Relaxed structures: P4/nmm HfSiS(001) on I4/mmm TiAl3(001)

5 cells of HfSiS(001) on 4 of TiAl3(001), with [2-10] along [100]; the film is strained by −2.9% and −2.9% in the plane and +3.3% along its normal. The learned potential PET-MAD placed the film on the substrate, for up to three pairs of terminations. DFT then relaxed up to 6 Å on each side of the interface, with the rest of the substrate held and the rest of the film rigid, and the same atoms of each slab alone.

The strained slab of P4/nmm HfSiS(001) alone (20 Hf, 20 S and 20 Si atoms), relaxed in r2SCAN+rVV10:
60
Lattice="7.6313 0 0 0 7.6313 0 0 0 28" pbc="T T F"
S 5.112 0.653 6.682
S 0.533 2.179 6.682
S 3.585 3.705 6.682
S 6.638 5.232 6.682
S 2.059 6.758 6.682
Hf 2.822 1.416 7.724
Hf 5.875 2.942 7.724
Hf 1.296 4.469 7.723
Hf 4.348 5.995 7.724
Hf 7.401 7.521 7.724
Si 1.296 0.653 9.874
Si 6.638 1.416 9.874
Si 4.348 2.179 9.874
Si 2.059 2.942 9.874
Si 7.401 3.705 9.874
Si 5.112 4.468 9.874
Si 2.822 5.231 9.874
Si 0.533 5.995 9.874
Si 5.875 6.758 9.875
Si 3.585 7.521 9.874
Hf 5.112 0.652 12.037
Hf 0.533 2.179 12.037
Hf 3.586 3.705 12.037
Hf 6.638 5.231 12.037
Hf 2.059 6.757 12.037
S 2.823 1.415 12.988
S 5.875 2.942 12.988
S 1.296 4.468 12.988
S 4.349 5.994 12.988
S 7.401 7.52 12.988
S 5.111 0.651 15.019
S 0.533 2.177 15.019
S 3.585 3.703 15.019
S 6.638 5.23 15.019
S 2.059 6.756 15.019
Hf 2.822 1.413 15.971
Hf 5.874 2.939 15.971
Hf 1.296 4.466 15.971
Hf 4.348 5.992 15.971
Hf 7.401 7.518 15.971
Si 1.292 0.651 18.113
Si 6.632 1.412 18.113
Si 4.344 2.178 18.113
Si 2.053 2.938 18.113
Si 7.397 3.704 18.113
Si 5.105 4.465 18.113
Si 2.818 5.23 18.113
Si 0.527 5.991 18.113
Si 5.87 6.756 18.113
Si 3.579 7.517 18.113
Hf 5.105 0.65 20.243
Hf 0.526 2.177 20.243
Hf 3.579 3.703 20.243
Hf 6.631 5.229 20.243
Hf 2.052 6.755 20.243
S 2.815 1.413 21.265
S 5.867 2.939 21.265
S 1.288 4.466 21.265
S 4.341 5.992 21.265
S 7.394 7.518 21.265

The interface (36 Al, 20 Hf, 20 S, 20 Si and 12 Ti atoms), relaxed in r2SCAN+rVV10:
108
Lattice="7.6313 0 0 0 7.6313 0 0 0 40.96" pbc="T T F"
Al 3.814 3.811 6.816
Al 7.629 3.811 6.816
Al 3.814 7.627 6.816
Al 7.629 7.627 6.816
Ti 1.906 1.902 6.921
Ti 5.721 1.902 6.921
Ti 1.906 5.718 6.921
Ti 5.721 5.718 6.921
Al 3.814 1.909 8.966
Al 7.63 1.909 8.966
Al 1.904 3.814 8.966
Al 5.72 3.814 8.966
Al 3.814 5.724 8.966
Al 7.63 5.724 8.966
Al 1.904 7.63 8.966
Al 5.72 7.63 8.966
Al 1.907 1.908 11.104
Al 5.722 1.908 11.104
Al 1.907 5.723 11.104
Al 5.722 5.723 11.104
Ti 0 0 11.168
Ti 3.815 0 11.168
Ti 0 3.816 11.168
Ti 3.815 3.816 11.168
Al 1.894 0.008 13.265
Al 5.72 0.004 13.275
Al 3.811 1.906 13.275
Al 7.624 1.914 13.274
Al 1.91 3.815 13.265
Al 5.712 3.818 13.274
Al 3.813 5.736 13.265
Al 7.619 5.72 13.266
Al 7.626 0.009 15.332
Al 3.796 3.822 15.332
Al 7.617 3.83 15.325
Al 3.804 7.63 15.337
Ti 1.894 1.917 15.439
Ti 1.894 5.733 15.421
Ti 5.709 5.73 15.439
Ti 5.711 1.913 15.591
Al 0.05 1.869 17.443
Al 3.729 1.964 17.448
Al 1.785 3.857 17.367
Al 5.76 3.892 17.44
Al 3.768 5.625 17.369
Al 0.022 5.838 17.375
Al 1.997 7.608 17.372
Al 5.664 7.568 17.451
S 3.362 2.671 19.746
S 4.916 7.316 19.749
S 0.266 1.238 19.76
S 6.348 4.22 19.758
S 1.807 5.777 19.806
Hf 2.567 0.419 20.779
Hf 5.628 1.956 20.845
Hf 1.059 3.495 20.782
Hf 4.088 5.018 20.776
Hf 7.164 6.526 20.785
Si 6.394 0.428 22.931
Si 4.097 1.189 22.93
Si 1.81 1.958 22.917
Si 7.156 2.724 22.931
Si 4.858 3.487 22.929
Si 2.571 4.243 22.924
Si 0.281 5.013 22.926
Si 5.626 5.772 22.917
Si 3.341 6.533 22.924
Si 1.051 7.303 22.926
Hf 0.285 1.194 25.088
Hf 3.338 2.72 25.088
Hf 6.391 4.246 25.088
Hf 1.812 5.772 25.088
Hf 4.864 7.298 25.088
S 2.575 0.43 26.04
S 5.628 1.957 26.04
S 1.049 3.483 26.04
S 4.101 5.009 26.04
S 7.154 6.535 26.04
S 0.285 1.192 28.071
S 3.338 2.718 28.071
S 6.39 4.245 28.071
S 1.811 5.771 28.071
S 4.864 7.297 28.071
Hf 2.574 0.428 29.023
Hf 5.627 1.954 29.023
Hf 1.048 3.481 29.023
Hf 4.101 5.007 29.023
Hf 7.153 6.533 29.023
Si 6.384 0.427 31.165
Si 4.097 1.193 31.165
Si 1.805 1.954 31.165
Si 7.149 2.719 31.165
Si 4.858 3.48 31.165
Si 2.571 4.245 31.165
Si 0.279 5.006 31.165
Si 5.623 5.771 31.165
Si 3.332 6.532 31.165
Si 1.044 7.298 31.165
Hf 0.279 1.192 33.295
Hf 3.331 2.718 33.295
Hf 6.384 4.244 33.295
Hf 1.805 5.771 33.295
Hf 4.857 7.297 33.295
S 2.567 0.428 34.317
S 5.62 1.954 34.317
S 1.041 3.481 34.317
S 4.094 5.007 34.317
S 7.146 6.533 34.317
